Relaxed surfaces of Hf10SnO21 (P-1)

Miller indices refer to the conventional cell with roughly a = 5.1 Å, b = 5.2 Å, c = 29.0 Å, alpha = 84.7°, beta = 87.6°, gamma = 89.6°. A slab's termination, or an adsorbate's site, needn't be the most stable one. Unless it was free, the lattice is the bulk crystal's, which may come from another functional.

A (001) slab (20 Hf, 42 O and 2 Sn atoms), relaxed in r2SCAN:
64
Lattice="5.0941 0 0 0.0342 5.197 0 0 0 43.6825" pbc="T T F"
Sn 4.387 2.755 7.732
O 3.016 3.893 8.75
O 3.434 1.323 8.947
O 0.352 3.491 9.413
Hf 2.057 2.496 9.969
Hf 4.189 5.01 10.189
O 0.796 0.914 10.473
O 2.648 3.918 11.316
O 3.101 1.384 11.543
O 4.972 4.336 12.105
Hf 1.506 0.277 12.444
Hf 3.765 2.886 12.922
O 0.371 1.781 13.187
O 2.192 4.025 13.886
O 2.679 1.344 14.13
O 4.517 3.564 14.789
Hf 1.128 2.455 15.093
Hf 3.34 5.063 15.522
O 5.028 0.956 15.804
O 1.771 3.936 16.497
O 2.242 1.419 16.735
O 4.076 4.409 17.424
Hf 0.668 0.3 17.704
Hf 2.894 2.9 18.137
O 4.608 1.815 18.418
O 1.332 4.022 19.115
O 1.819 1.341 19.342
O 3.636 3.545 20.041
Hf 0.258 2.463 20.32
Hf 2.482 5.064 20.752
O 4.174 0.947 21.025
O 0.909 3.942 21.726
O 1.383 1.426 21.956
O 3.212 4.421 22.658
Hf 4.904 0.304 22.93
Hf 2.034 2.905 23.362
O 3.75 1.823 23.641
O 0.474 4.027 24.341
O 0.96 1.346 24.568
O 2.778 3.553 25.264
Hf 4.493 2.468 25.545
Hf 1.624 5.068 25.979
O 3.31 0.958 26.258
O 0.05 3.949 26.948
O 0.521 1.432 27.185
O 2.359 4.412 27.878
Hf 4.047 0.305 28.161
Hf 1.165 2.913 28.59
O 2.87 1.804 28.893
O 4.708 4.024 29.553
O 0.1 1.343 29.797
O 1.921 3.587 30.496
Hf 3.621 2.482 30.761
Hf 0.786 5.091 31.238
O 2.415 1.032 31.578
O 4.285 3.984 32.14
O 4.738 1.45 32.367
O 1.496 4.454 33.21
Hf 3.197 0.358 33.493
Hf 0.235 2.872 33.714
O 1.94 1.877 34.27
O 3.952 4.045 34.735
O 4.37 1.475 34.932
Sn 2.999 2.613 35.951

A (110) slab (60 Hf, 126 O and 6 Sn atoms), relaxed in r2SCAN:
192
Lattice="7.2534 0 0 1.1235 29.0197 0 0 0 27.3536" pbc="T T F"
O 5.881 17.336 7.009
O 2.252 17.049 7.311
Hf 7.695 17.989 7.525
O 7.158 19.838 7.478
O 3.066 19.599 7.571
Hf 4.069 17.85 7.724
O 5.722 27.037 7.846
O 1.821 26.534 8.139
O 5.344 24.516 8.22
Hf 3.914 26.093 8.307
O 1.028 23.9 8.526
Hf 7.157 25.538 8.58
O 5.149 21.631 8.85
O 3.63 1.39 8.996
O 3.74 27.918 9.099
Hf 3.326 20.705 9.182
Hf 5.712 28.732 9.203
O 6.517 0.666 9.26
O 4.826 19.044 9.306
Hf 6.652 20.325 9.329
O 2.145 8.619 9.364
O 4.242 16.592 9.365
O 7.614 18.169 9.478
O 1.294 21.082 9.523
Hf 1.765 28.139 9.573
O 1.77 6.093 9.732
O 5.5 8.126 9.67
Hf 0.34 7.674 9.813
Sn 2.587 15.394 9.858
O 7.224 27.161 9.942
O 4.726 5.51 10.031
Sn 5.99 15.144 10
O 3.192 22.698 9.961
Hf 5.075 23.42 10.02
Hf 3.582 7.133 10.101
O 3.909 25.368 10.096
O 1.532 3.174 10.325
Hf 1.22 23.053 10.299
O 6.832 24.704 10.45
O 7.415 9.532 10.57
O 1.223 12.043 10.572
Hf 7.005 2.244 10.732
Hf 2.116 10.309 10.74
O 4.218 14.343 10.738
O 1.289 0.635 10.835
Hf 3.118 1.912 10.842
O 4.075 11.248 10.771
O 6.618 22.119 10.82
O 5.009 2.717 10.952
Hf 5.463 9.719 11.114
O 2.48 17.203 11.13
Hf 4.369 18.106 11.14
O 3.318 19.928 11.081
O 5.314 29.017 11.136
O 6.353 19.48 11.369
O 2.132 27.122 11.378
O 6.885 4.256 11.479
Hf 1.503 4.992 11.529
O 3.639 8.763 11.458
O 6.014 16.786 11.466
Hf 7.819 17.915 11.526
O 0.343 6.974 11.603
Hf 4.911 4.658 11.803
O 1.76 24.534 11.823
O 6.457 13.874 11.946
Hf 7.477 26.144 11.893
O 3.268 6.299 11.966
O 4.61 23.87 12.04
Hf 4.53 12.815 12.099
Hf 3.632 25.747 12.104
O 3.058 3.698 12.281
O 5.509 26.47 12.258
O 6.093 11.282 12.361
O 1.599 21.917 12.386
Hf 0.775 12.544 12.452
O 7.115 1.679 12.622
O 2.648 13.225 12.621
O 1.703 10.564 12.662
Hf 6.929 21.02 12.694
O 7.455 28.091 12.713
Hf 2.105 28.858 12.789
O 2.798 1.084 12.934
O 5.81 8.731 12.887
O 1.16 19.348 12.866
Hf 3.048 20.499 13.019
O 4.916 21.309 13.124
Hf 5.451 28.446 13.106
O 0.754 16.75 13.233
O 4.051 18.547 13.154
O 5.453 6.148 13.324
Hf 3.917 7.756 13.401
O 1.047 5.48 13.54
O 3.556 27.509 13.476
Hf 7.32 7.368 13.616
Sn 6.283 15.529 13.609
O 6.863 22.98 13.57
Sn 2.532 15.524 13.744
Hf 1.496 23.684 13.737
O 1.952 8.072 13.783
O 7.768 25.572 13.814
O 5.259 3.543 13.877
Hf 4.899 23.296 13.952
O 3.362 24.905 14.029
O 0.808 14.303 14.12
Hf 3.364 2.607 14.248
O 3.899 9.743 14.23
O 4.764 12.506 14.2
Hf 5.767 10.553 14.335
O 4.894 0.949 14.42
O 7.656 11.705 14.487
O 3.005 22.322 14.467
Hf 6.71 2.194 14.564
O 1.361 2.962 14.64
O 0.577 0.354 14.731
Hf 1.886 10.032 14.66
O 6.167 17.828 14.733
O 7.113 20.488 14.692
Hf 0.787 18.508 14.902
O 7.216 9.135 14.968
O 2.723 19.77 14.992
O 3.306 4.582 15.096
O 5.757 27.354 15.073
Hf 5.183 5.305 15.249
O 4.205 7.183 15.314
Hf 4.286 18.237 15.254
O 2.358 17.179 15.408
O 5.548 24.753 15.388
Hf 1.338 4.909 15.461
O 7.055 6.519 15.531
Hf 3.905 26.394 15.55
Hf 0.997 13.137 15.828
O 1.219 24.078 15.751
Hf 7.313 26.061 15.825
O 2.801 14.267 15.888
O 5.177 22.289 15.896
O 1.931 26.796 15.875
O 6.684 3.93 15.976
O 2.462 11.572 15.984
O 3.501 2.036 16.218
Hf 4.446 12.946 16.213
O 6.335 13.849 16.224
Hf 3.352 21.333 16.24
O 5.497 11.124 16.273
O 3.806 28.335 16.402
Hf 4.573 0.121 16.511
O 6.403 1.398 16.518
O 2.198 8.934 16.533
O 4.598 16.71 16.616
O 4.74 19.805 16.582
Hf 6.699 20.744 16.614
Hf 1.81 28.808 16.622
O 7.592 19.009 16.782
O 1.4 21.52 16.784
O 1.983 6.349 16.903
O 7.283 27.878 17.029
Hf 0.342 8 17.054
O 4.906 5.684 17.258
Hf 3.741 7.632 17.334
Hf 5.233 23.919 17.252
O 4.089 25.542 17.322
O 1.591 3.892 17.412
O 5.623 8.355 17.393
Sn 2.825 15.908 17.354
Sn 6.228 15.659 17.496
Hf 1.222 23.378 17.54
O 7.046 24.959 17.621
O 3.316 22.926 17.683
Hf 7.051 2.913 17.781
O 7.521 9.97 17.83
O 1.202 12.884 17.876
Hf 2.163 10.727 18.025
O 3.989 12.008 18.047
O 4.574 14.461 17.989
O 6.67 22.433 17.989
O 1.175 1.367 18.093
Hf 3.103 2.321 18.151
Hf 5.489 10.347 18.171
O 5.076 3.134 18.254
O 4.062 0.643 18.357
O 3.666 9.421 18.504
Hf 1.658 5.515 18.773
O 0.534 7.152 18.828
Hf 4.901 4.96 19.046
O 3.471 6.536 19.134
O 6.994 4.518 19.215
O 3.093 4.015 19.508
Hf 4.747 13.202 19.63
O 5.75 11.453 19.783
Hf 1.12 13.064 19.828
O 1.657 11.214 19.876
O 6.563 14.004 20.043
O 2.934 13.717 20.345

A (1-10) slab (60 Hf, 126 O and 6 Sn atoms), relaxed in r2SCAN:
192
Lattice="7.3012 0 0 2.7154 28.9142 0 0 0 26.0312" pbc="T T F"
Sn 4.893 17.275 6.617
O 3.011 10.368 7.528
O 3.427 7.894 7.626
O 7.74 7.238 7.845
O 6.931 9.862 7.812
O 3.299 17.009 7.753
O 3.663 5.053 7.92
Hf 4.864 9.49 7.891
O 6.179 16.464 7.889
O 4.044 2.568 8.091
Hf 1.56 8.836 8.079
O 1.129 1.926 8.284
Hf 5.469 4.106 8.347
O 7.519 4.454 8.268
O 6.998 28.688 8.407
Hf 2.187 3.605 8.509
O 7.389 26.211 8.567
O 5.019 11.4 8.687
O 8.487 12.652 8.702
O 4.506 25.558 8.747
Hf 8.806 27.746 8.824
O 3.557 28.085 8.753
O 7.612 23.43 8.886
O 8.039 20.969 9.014
Hf 5.526 27.261 8.986
Hf 2.886 11.743 9.094
O 5.241 20.203 9.191
O 4.196 22.786 9.237
O 5.592 5.904 9.271
Hf 3.678 6.652 9.314
Hf 7.004 11.455 9.333
O 8.241 18.228 9.321
Hf 2.129 22.496 9.271
Hf 7.605 6.227 9.549
O 8.536 15.668 9.491
Hf 6.163 21.972 9.45
O 4.811 8.6 9.585
O 1.523 10.307 9.63
Hf 2.742 17.185 9.601
O 6.212 0.628 9.746
Hf 6.815 16.874 9.667
Hf 4.295 1.385 9.8
O 1.896 7.815 9.846
O 2.128 5.21 9.928
Hf 0.922 0.983 9.987
O 5.451 3.233 10.058
O 4.807 17.421 10.112
O 9.565 24.309 10.178
O 2.507 2.623 10.294
Hf 7.636 25.035 10.271
O 5.452 28.882 10.414
Hf 4.271 24.634 10.454
O 8.783 26.891 10.543
O 2.9 19.06 10.581
Hf 8.293 19.784 10.72
O 5.848 26.288 10.772
O 6.63 12.761 10.872
Hf 4.891 19.334 10.927
O 6.08 23.628 10.899
O 6.647 10.117 11.001
O 3.405 11.973 10.953
O 2.096 21.688 11.007
O 7.017 7.521 11.181
Sn 4.963 14.278 11.246
Sn 8.648 14.552 11.203
O 6.486 21.062 11.245
O 4.121 6.849 11.374
O 6.78 18.416 11.39
O 7.253 4.883 11.475
Hf 1.264 9.132 11.469
O 6.813 15.682 11.532
O 0.337 2.276 11.643
Hf 5.126 8.686 11.632
O 2.63 16.262 11.554
O 3.234 9.403 11.835
O 4.724 1.608 11.869
Hf 1.841 3.927 11.859
O 3.293 28.547 11.964
Hf 5.758 3.475 12.092
O 3.68 25.942 12.117
O 3.856 4.21 12.197
O 8.079 25.255 12.346
Hf 5.176 27.59 12.332
O 3.919 23.316 12.437
O 1.3 11.023 12.458
Hf 6.624 11.615 12.616
O 4.31 20.719 12.589
Hf 9.102 27.142 12.564
O 7.198 27.874 12.673
O 1.906 5.774 12.849
O 8.775 20.02 12.768
Hf 5.806 22.343 12.786
Hf 3.307 11.312 12.881
O 4.944 12.891 12.897
O 4.535 18.113 12.916
Hf 7.287 6.466 13.018
Hf 2.439 21.912 13.014
O 5.191 10.265 13.116
O 4.782 15.486 13.135
Hf 6.42 17.066 13.15
Hf 3.921 6.035 13.245
O 7.821 22.604 13.183
O 0.951 8.358 13.263
O 2.528 0.504 13.358
O 5.417 7.659 13.442
Hf 3.102 16.763 13.415
Hf 0.625 1.235 13.468
O 5.807 5.062 13.594
O 8.427 17.355 13.573
Hf 4.55 0.788 13.7
O 1.647 3.123 13.685
O 5.87 24.167 13.835
O 6.046 2.436 13.914
Hf 3.969 24.903 13.939
O 9.148 28.745 14.067
O 6.492 18.975 14.196
Hf 7.886 24.451 14.173
O 5.002 26.77 14.162
Hf 4.6 19.692 14.399
O 9.39 26.102 14.388
O 7.096 12.116 14.477
O 2.913 12.696 14.499
O 2.947 9.961 14.641
Hf 8.462 19.246 14.562
O 2.474 23.495 14.557
O 5.606 21.529 14.657
O 3.24 7.316 14.787
Sn 8.379 13.826 14.828
Sn 4.763 14.1 14.785
O 2.709 20.857 14.851
O 7.631 6.69 15.024
O 3.079 18.26 15.03
O 3.647 4.749 15.132
Hf 4.835 9.044 15.104
O 6.321 16.405 15.078
O 3.096 15.617 15.159
O 3.878 2.09 15.259
Hf 1.433 8.594 15.311
O 6.827 9.318 15.45
O 0.944 1.487 15.489
Hf 5.455 3.743 15.578
O 6.989 28.41 15.617
O 7.219 25.755 15.737
Hf 2.091 3.343 15.76
O 7.462 4.069 15.853
O 4.919 10.957 15.919
O 4.275 25.145 15.973
Hf 8.804 27.395 16.044
O 7.598 23.168 16.103
O 7.83 20.563 16.185
Hf 5.431 26.993 16.231
O 3.514 27.75 16.285
Hf 6.984 11.193 16.431
Hf 2.911 11.504 16.365
O 8.204 18.071 16.401
O 4.915 19.778 16.447
O 8.492 12.71 16.54
Hf 2.121 22.151 16.482
Hf 3.563 6.406 16.581
O 1.485 10.15 16.71
Hf 2.722 16.922 16.698
Hf 6.048 21.726 16.717
O 5.531 5.592 16.794
Hf 7.597 5.882 16.76
O 4.485 8.174 16.841
O 4.135 22.474 16.76
Hf 6.84 16.635 16.937
Hf 4.2 1.117 17.045
O 1.687 7.408 17.017
O 2.115 4.948 17.145
Hf 0.92 0.632 17.207
O 6.169 0.292 17.278
O 5.221 2.819 17.284
O 8.54 15.726 17.33
O 4.707 16.978 17.345
O 2.337 2.166 17.464
Hf 7.54 24.773 17.522
O 5.443 28.604 17.625
Hf 4.257 24.272 17.684
O 8.597 26.452 17.747
O 9.508 23.924 17.763
O 5.683 25.81 17.94
Hf 8.166 19.542 17.952
O 3.548 11.914 18.142
Hf 4.862 18.888 18.14
O 6.063 23.325 18.111
O 2.796 18.516 18.219
O 1.987 21.14 18.186
O 6.428 11.369 18.278
O 6.299 20.483 18.405
O 6.716 18.01 18.504
Sn 4.833 11.103 19.414

A (111) slab (60 Hf, 126 O and 6 Sn atoms), relaxed in r2SCAN:
192
Lattice="7.2534 0 0 -2.5762 28.9103 0 0 0 26.841" pbc="T T F"
O -1.377 16.589 6.964
O 2.252 16.282 7.222
Hf 0.437 17.169 7.561
Hf 4.068 17.02 7.74
O -0.091 19.012 7.741
O 3.076 18.78 7.8
O 2.175 7.811 8.333
O 1.826 5.267 8.406
O 1.565 2.412 8.635
O 5.55 7.314 8.562
O 4.853 4.698 8.654
Hf 0.379 6.803 8.689
O -1.357 28.818 8.739
O 4.992 1.851 8.928
Hf 3.632 6.251 8.881
O 1.58 28.207 8.925
Hf 7.03 1.434 9.04
O -1.566 25.989 8.98
O -1.947 23.492 9.06
Hf 3.055 0.951 9.185
O 4.239 15.586 9.226
O 0.907 22.818 9.247
O 5.152 20.616 9.347
O 1.842 25.394 9.291
Hf 3.892 25.027 9.354
O 0.363 17.108 9.523
O 4.828 18.009 9.459
Hf 3.328 19.668 9.539
Hf -0.095 24.533 9.519
Sn 2.599 14.317 9.576
Hf -0.597 19.277 9.635
O 0.222 8.492 9.741
Sn -1.235 14.065 9.703
Hf 2.163 9.293 9.924
O 1.295 19.981 9.95
O 1.256 11.017 9.958
O 6.915 3.169 10.068
Hf 1.546 3.976 10.082
O 4.119 10.2 10.068
Hf 5.503 8.641 10.232
Hf 4.915 3.57 10.278
O 3.762 26.798 10.347
O 0.348 5.824 10.359
O 3.676 7.651 10.429
O 4.238 13.223 10.361
Hf -1.596 27.576 10.41
O 3.106 2.525 10.645
O 3.304 5.141 10.621
O 3.189 21.553 10.551
Hf 1.766 27.183 10.581
O 7.033 0.488 10.714
Hf 5.076 22.26 10.723
Hf 1.217 21.864 10.926
O 0.168 28.829 10.939
O -0.033 26.16 10.995
O 2.481 15.945 11.065
O 3.918 24.146 11.054
Hf 4.372 16.856 11.16
O -1.228 15.522 11.349
O 3.308 18.657 11.326
O -0.409 23.564 11.287
O -0.63 20.898 11.366
O -0.773 12.609 11.465
Hf 0.573 16.629 11.526
Hf 4.569 11.583 11.573
O -0.905 18.198 11.556
O 6.125 10.023 11.665
O 5.822 7.423 11.859
O 1.787 9.34 11.874
Hf 0.798 11.277 11.898
O 5.469 4.809 11.97
O 2.668 12 12.12
O 5.261 2.143 12.192
O 1.128 4.153 12.155
Hf 3.935 6.408 12.263
O 2.323 28.424 12.29
Hf 0.085 5.986 12.434
Hf 3.397 1.167 12.546
O 2.117 25.772 12.534
O -2.011 27.766 12.495
O 1.959 6.715 12.608
O 1.757 23.146 12.627
Hf 6.757 0.721 12.754
O 4.63 22.482 12.788
O 1.383 1.476 12.862
O 1.586 20.485 12.878
Hf 0.252 24.799 12.866
O 1.149 17.889 13.032
O 0.761 15.295 13.118
Hf -0.335 19.557 13.066
Hf 3.608 24.361 13.068
O 4.057 17.053 13.226
O -1.757 25.09 13.228
O 3.919 8.259 13.334
Hf 3.037 19.002 13.313
Sn -0.991 14.087 13.378
Hf 5.778 9.063 13.528
Sn 2.553 13.978 13.463
O 4.896 19.806 13.507
O 3.319 2.975 13.613
O 4.758 11.012 13.615
O 0.801 12.77 13.723
Hf 5.207 3.704 13.773
Hf 1.897 8.508 13.775
O 0.413 10.176 13.809
Hf 1.31 3.266 13.975
O -0.024 7.58 13.963
O 0.179 26.589 13.978
O 4.186 5.583 14.053
Hf 2.058 27.344 14.087
O -0.195 4.919 14.214
O -0.397 21.35 14.233
O 3.573 0.299 14.346
O 6.698 2.293 14.307
Hf -1.835 26.898 14.295
Hf 1.477 22.079 14.407
Hf 4.88 21.657 14.578
O 3.554 25.922 14.649
O 3.916 28.551 14.551
O -1.106 16.065 14.721
O 0.434 23.912 14.686
Hf 0.764 16.788 14.943
O 3.346 23.256 14.871
O -0.225 18.725 14.967
O 2.993 20.642 14.982
O 2.69 18.042 15.176
O 2.467 9.868 15.285
Hf 0.989 11.436 15.315
Hf 4.246 16.482 15.268
O 2.335 15.456 15.376
O 2.192 7.167 15.475
O 5.507 9.409 15.515
O 2.79 12.543 15.492
O 1.971 4.501 15.554
Hf 4.444 11.209 15.681
O 1.595 1.905 15.846
O 4.897 3.919 15.787
O -0.919 12.12 15.776
Hf 0.345 6.201 15.915
O -1.182 28.146 15.902
Hf 3.739 5.805 16.118
O 1.783 27.578 16.127
O -1.742 22.924 16.22
O -1.544 25.54 16.196
Hf 7.049 0.883 16.26
O 5.626 6.512 16.29
Hf 3.158 0.489 16.431
O 5.14 20.414 16.412
O 5.054 1.267 16.494
O 4.577 14.842 16.48
O 1.214 22.241 16.482
Hf 3.313 19.424 16.609
Hf 3.901 24.495 16.563
O 4.696 17.865 16.773
Hf 0.016 24.089 16.759
O 1.901 24.896 16.773
O 0.267 8.084 16.891
O 0.306 17.048 16.883
Hf -0.601 18.772 16.917
Sn 2.797 14 17.138
O 1.34 19.573 17.1
Hf 2.159 8.788 17.206
Hf 1.657 3.532 17.322
Hf 5.487 8.397 17.302
O 1.199 10.958 17.318
Sn -1.037 13.748 17.265
O 3.988 10.056 17.382
Hf 4.923 3.038 17.487
O 3.663 7.449 17.494
O 6.974 2.671 17.55
O 0.655 5.247 17.594
O 4.577 12.479 17.614
Hf -1.493 27.114 17.656
O 3.509 4.573 17.781
Hf 1.785 26.631 17.801
O 3.128 2.076 17.861
O 3.824 26.214 17.913
O 4.659 28.768 17.916
Hf 5.183 21.815 17.96
O 0.343 28.157 18.102
Hf 1.183 21.262 18.152
O 3.962 23.367 18.186
O -0.003 25.653 18.206
O 3.265 20.751 18.279
O -0.264 22.798 18.435
O -0.613 20.254 18.508
O 5.739 9.285 19.041
O 1.653 9.053 19.1
Hf 4.748 11.045 19.101
Hf 1.125 10.896 19.28
O -0.69 11.783 19.619
O 2.939 11.476 19.877

A (101) slab (60 Hf, 126 O and 6 Sn atoms), relaxed in r2SCAN:
192
Lattice="5.1971 0 0 -2.5392 29.1653 0 0 0 30.1767" pbc="T T F"
O 2.775 12.513 7.158
O 3.86 7.053 7.531
O 4.048 9.868 7.498
O 3.756 4.283 7.66
Sn -0.874 13.741 7.698
O 4.179 1.552 7.771
O 1.103 28.024 7.91
O 1.76 25.361 8.032
O 1.056 22.712 8.15
O 0.937 17.414 8.344
O 1.752 20.061 8.279
Hf 2.803 11.106 8.454
Hf -0.393 8.431 8.575
Hf 2.939 5.778 8.683
Hf 4.859 3.125 8.763
Hf 3.006 0.468 8.881
Hf 2.35 26.994 8.991
O 3.131 14.846 9.088
Hf 0.484 24.356 9.104
Hf 2.339 21.721 9.228
O 1.277 7.055 9.338
O 1.278 9.685 9.263
Hf 0.425 19.104 9.311
O 1.287 4.415 9.445
O -1.053 12.3 9.468
Hf 2.164 16.537 9.542
O 1.39 1.781 9.567
O -1.245 28.309 9.685
O 1.511 12.26 9.811
O -1.115 25.672 9.803
O -1.249 23.027 9.925
O 3.907 9.706 10.017
O -1.149 20.365 10.022
O 3.829 7.147 10.075
O 3.954 4.553 10.153
O -1.363 17.653 10.25
O 3.903 1.945 10.252
O 1.446 28.496 10.364
O 1.386 25.875 10.477
Hf 0.157 11.042 10.647
O 1.452 23.256 10.588
O 0.969 15.431 10.685
O 1.361 20.645 10.701
Hf 2.352 8.536 10.818
Sn 2.695 13.598 10.818
O 1.357 18.084 10.824
Hf 0.261 5.877 10.852
Hf 2.38 3.252 10.962
Hf 0.305 0.629 11.073
Hf -0.137 27.17 11.188
Hf 2.979 24.542 11.301
Hf -0.141 21.918 11.431
Hf 2.95 19.276 11.547
O 0.851 7.651 11.83
O 1.679 10.303 11.838
Hf -0.197 16.651 11.795
O 1.779 5.042 11.915
O 0.872 2.429 12.025
O -0.718 28.977 12.134
O -1.647 26.355 12.246
O -0.909 11.398 12.355
O -0.702 23.736 12.363
O -1.664 21.115 12.459
O 4.383 5.903 12.625
O 3.465 8.604 12.554
O -0.724 18.523 12.641
O 3.454 3.26 12.738
O 3.461 15.801 12.656
O 4.434 0.642 12.85
O 0.936 27.188 12.962
O 1.912 24.569 13.074
O 0.942 21.948 13.194
O 1.909 19.335 13.312
O 0.953 16.701 13.431
Hf 2.857 10.467 13.526
Hf -0.212 7.714 13.57
Hf 2.86 5.074 13.676
Sn -0.003 13.118 13.704
Hf -0.185 2.459 13.792
Hf 0.346 29.004 13.905
Hf 2.495 26.389 14.018
Hf 0.365 23.77 14.134
Hf 2.509 21.155 14.251
O 1.265 9.001 14.391
Hf 0.384 18.539 14.387
O 1.383 6.386 14.48
O 1.422 11.64 14.504
Hf 2.586 15.971 14.467
O 1.298 3.77 14.606
O 1.401 1.158 14.71
O -1.219 27.704 14.827
O 3.955 9.196 14.913
O 4.045 11.842 14.935
O -1.119 25.089 14.934
O 3.897 6.55 15.016
O 3.991 3.93 15.125
O -1.199 22.465 15.052
O 3.911 1.306 15.243
O -1.253 14.553 15.242
O -1.105 19.845 15.161
O -1.163 17.199 15.264
O 1.471 27.856 15.35
O 1.391 25.237 15.466
O 1.494 22.625 15.571
Hf 0.206 10.424 15.71
O 1.37 14.755 15.673
O 1.409 20.009 15.697
Hf 2.408 7.856 15.789
O 1.527 17.394 15.785
Hf 0.283 5.24 15.925
Hf 2.427 2.624 16.043
Hf 0.297 0.006 16.159
Hf -0.093 26.556 16.272
Hf 2.977 23.936 16.384
Sn 2.795 13.277 16.473
Hf -0.068 21.32 16.501
Hf 3.004 18.68 16.606
O 1.839 9.694 16.746
Hf -0.065 15.928 16.651
O 0.883 7.06 16.864
O 1.85 4.447 16.982
O 0.88 1.825 17.103
O -0.683 28.372 17.214
O -1.642 25.752 17.327
O -0.662 23.135 17.438
O 3.516 7.872 17.536
O -0.669 10.594 17.521
O -0.673 17.791 17.623
O -1.591 20.492 17.552
O 4.456 5.28 17.717
O 3.493 2.659 17.814
O 3.701 14.996 17.821
O 4.439 0.04 17.931
O 0.971 26.583 18.042
O 1.92 23.965 18.151
O 1.113 16.091 18.338
O 1.941 18.744 18.347
O 1.013 21.353 18.262
Hf 2.989 9.744 18.381
Hf -0.158 7.119 18.629
Hf 2.933 4.477 18.745
Hf 5.01 1.853 18.876
Hf 0.39 28.39 18.989
Hf 2.487 25.766 19.103
Hf 0.412 23.143 19.215
Hf 2.531 20.517 19.325
O 1.435 8.311 19.353
Sn 0.097 12.797 19.359
Hf 0.44 17.859 19.358
O 1.431 5.75 19.476
O 1.823 10.964 19.492
Hf 2.635 15.353 19.53
O 1.34 3.139 19.589
O 1.406 0.52 19.699
O -1.193 27.065 19.812
O 4.155 8.742 19.927
O -1.111 24.45 19.924
O -1.162 21.842 20.023
O -1.037 19.247 20.101
O 3.941 6.029 20.155
O -1.115 16.689 20.16
O 4.041 3.368 20.252
O 3.907 0.723 20.374
O 1.281 14.135 20.366
O 1.498 27.251 20.492
Hf 0.628 9.858 20.634
O 1.402 24.614 20.61
O 3.845 14.095 20.709
O 1.505 21.98 20.731
O 1.515 19.34 20.838
Hf 0.453 4.674 20.949
Hf 2.367 7.291 20.866
O 1.514 16.71 20.914
Hf 2.308 2.038 21.073
O -0.339 11.548 21.089
Hf -2.097 28.566 21.186
Hf -0.214 25.926 21.296
Hf 3.13 23.269 21.413
Hf -0.147 20.617 21.494
Hf 3.185 17.964 21.601
Hf -0.011 15.289 21.722
O 1.855 8.981 21.832
O 1.04 6.334 21.898
O 1.736 3.683 22.026
O 1.032 1.034 22.145
O -0.85 27.536 22.266
O -1.387 24.842 22.406
Sn 3.666 12.654 22.479
O -0.964 22.112 22.516
O -1.068 19.342 22.645
O -1.256 16.527 22.679
O 0.017 13.881 23.019
